Relaxed crystal structures

Mg4Si2O7(OH)2 (Imm2), relaxed in r2SCAN+rVV10:
{"group": "Imm2", "cell": {"a": 8.477, "b": 10.716, "c": 5.077}, "sites": [["Mg", "8e", 0.203, 0.1623, 0], ["Si", "4d", 0, 0.1472, 0.5052], ["O", "8e", 0.1581, 0.2074, 0.6342], ["O", "4d", 0, 0.1662, 0.1886], ["O", "4c", 0.2948, 0, 0.0631], ["O", "2a", 0, 0, 0.5951], ["H", "4c", 0.3765, 0, 0.1934]]}

Mg4Si2O7F2 (Imm2), relaxed in r2SCAN+rVV10:
{"group": "Imm2", "cell": {"a": 8.392, "b": 10.685, "c": 5.108}, "sites": [["Mg", "8e", 0.2031, 0.1618, 0], ["Si", "4d", 0, 0.147, 0.5089], ["O", "8e", 0.1591, 0.2083, 0.6366], ["O", "4d", 0, 0.1626, 0.1933], ["F", "4c", 0.2848, 0, 0.0342], ["O", "2a", 0, 0, 0.6004]]}

Mg3(BO3)(OH)3 (P-6m2), relaxed in r2SCAN+rVV10:
{"group": "P-6m2", "cell": {"a": 7.909, "c": 3.224}, "sites": [["B", "1a", 0, 0, 0], ["O", "3j", 0.1006, 0.8994, 0], ["Mg", "3k", 0.1825, 0.8175, 0.5], ["O", "3k", 0.4627, 0.5373, 0.5], ["H", "3k", 0.5327, 0.4673, 0.5]]}

Mg2P2O7 (P42/ncm), relaxed in r2SCAN+rVV10:
{"group": "P4_2/ncm", "origin": 2, "cell": {"a": 9.417, "c": 9.362}, "sites": [["Mg", "8i", 0.0827, 0.0827, 0.1058], ["P", "8i", 0.144, 0.144, 0.7739], ["O", "4e", 0.25, 0.25, 0.8616], ["O", "8i", 0.0659, 0.0659, 0.8951], ["O", "16j", 0.2652, 0.0444, 0.1877]]}

Mg4(BH4)(BO3)2F (C2), relaxed in r2SCAN+rVV10:
{"group": "C2", "cell": {"a": 8.586, "b": 4.944, "c": 11.67, "beta": 101.12}, "sites": [["F", "2a", 0, -0.0018, 0], ["Mg", "4c", 0.0454, -0.0012, 0.1627], ["Mg", "4c", 0.414, -0.0008, 0.2908], ["B", "4c", 0.7291, -0.0001, 0.2255], ["O", "4c", 0.7301, 0.2782, 0.2246], ["O", "4c", 0.8677, 0.8596, 0.2267], ["O", "4c", 0.59, 0.8615, 0.2253], ["B", "2b", 0.5, 0.0128, 0.5], ["H", "4c", 0.5593, 0.1596, 0.4362], ["H", "4c", 0.3941, 0.8639, 0.4507]]}

Mg4(BH4)(BO3)2F (P2), relaxed in r2SCAN+rVV10:
{"group": "P2", "cell": {"a": 8.485, "b": 4.95, "c": 6.355, "beta": 115.9}, "sites": [["B", "1a", 0, 0, 0], ["B", "1c", 0.5, 0.5018, 0], ["O", "1a", 0, 0.2766, 0], ["O", "1c", 0.5, 0.7812, 0], ["O", "2e", 0.1519, 0.8628, 0.0407], ["O", "2e", 0.6171, 0.3644, 0.9437], ["Mg", "2e", 0.3944, 0.994, 0.1705], ["Mg", "2e", 0.8548, 0.5045, 0.0855], ["F", "1d", 0.5, 0.9742, 0.5], ["B", "1b", 0, 0.4985, 0.5], ["H", "2e", 0.048, 0.6446, 0.3854], ["H", "2e", 0.877, 0.349, 0.3891]]}

MgHBO2 (C2), relaxed in r2SCAN+rVV10:
{"group": "C2", "cell": {"a": 8.578, "b": 4.937, "c": 14.113, "beta": 96.44}, "sites": [["B", "2a", 0, 0.008, 0], ["O", "4c", 0.0498, 0.008, 0.0867], ["Mg", "4c", 0.0824, 0.009, 0.2237], ["Mg", "4c", 0.4372, 0.0089, 0.3292], ["B", "4c", 0.7596, 0.0103, 0.2757], ["O", "4c", 0.7606, 0.2889, 0.2744], ["O", "4c", 0.8984, 0.8702, 0.2773], ["O", "4c", 0.6204, 0.8715, 0.2753], ["B", "2b", 0.5, 0.02, 0.5], ["H", "4c", 0.5669, 0.167, 0.4481], ["H", "4c", 0.3998, 0.8708, 0.4595]]}

Mg4(BH4)(BO3)2F (P21/c), relaxed in r2SCAN+rVV10:
{"group": "P2_1/a", "cell": {"a": 9.67, "b": 9.543, "c": 6.883, "beta": 92.74}, "sites": [["Mg", "4e", 0.178, 0.5596, 0.1054], ["Mg", "4e", 0.139, 0.5636, 0.5868], ["Mg", "4e", 0.0554, 0.1146, 0.1526], ["Mg", "4e", 0.1106, 0.1902, 0.6184], ["B", "4e", 0.1621, 0.8739, 0.1569], ["B", "4e", 0.1686, 0.8691, 0.6022], ["O", "4e", 0.0184, 0.8878, 0.1357], ["O", "4e", 0.027, 0.8739, 0.5948], ["O", "4e", 0.2324, 0.7522, 0.1766], ["O", "4e", 0.2394, 0.7462, 0.5842], ["O", "4e", 0.2322, 1.0047, 0.1507], ["O", "4e", 0.237, 0.999, 0.6332], ["F", "4e", 0.0258, 0.3846, 0.603], ["B", "4e", 0.0209, 0.3689, 0.1431], ["H", "4e", 0.9276, 0.3068, 0.0613], ["H", "4e", 0.9917, 0.4897, 0.1471], ["H", "4e", 0.0326, 0.3291, 0.3046], ["H", "4e", 0.1261, 0.3442, 1.0622]]}

Mg4(BH4)(BO3)2F (C2/c), relaxed in r2SCAN+rVV10:
{"group": "C2/c", "cell": {"a": 8.586, "b": 4.943, "c": 23.349, "beta": 101.18}, "sites": [["F", "4a", 0, 0, 0], ["Mg", "8f", 0.0457, 0, 0.0813], ["Mg", "8f", 0.4144, 0.0002, 0.1454], ["B", "8f", 0.7296, 0.0009, 0.1128], ["O", "8f", 0.7306, 0.2792, 0.1122], ["O", "8f", 0.8681, 0.8606, 0.1133], ["O", "8f", 0.5905, 0.8625, 0.1127], ["B", "4e", 0, 0.5133, 0.25], ["H", "8f", 0.5597, 0.16, 0.2182], ["H", "8f", 0.3943, 0.8643, 0.2252]]}
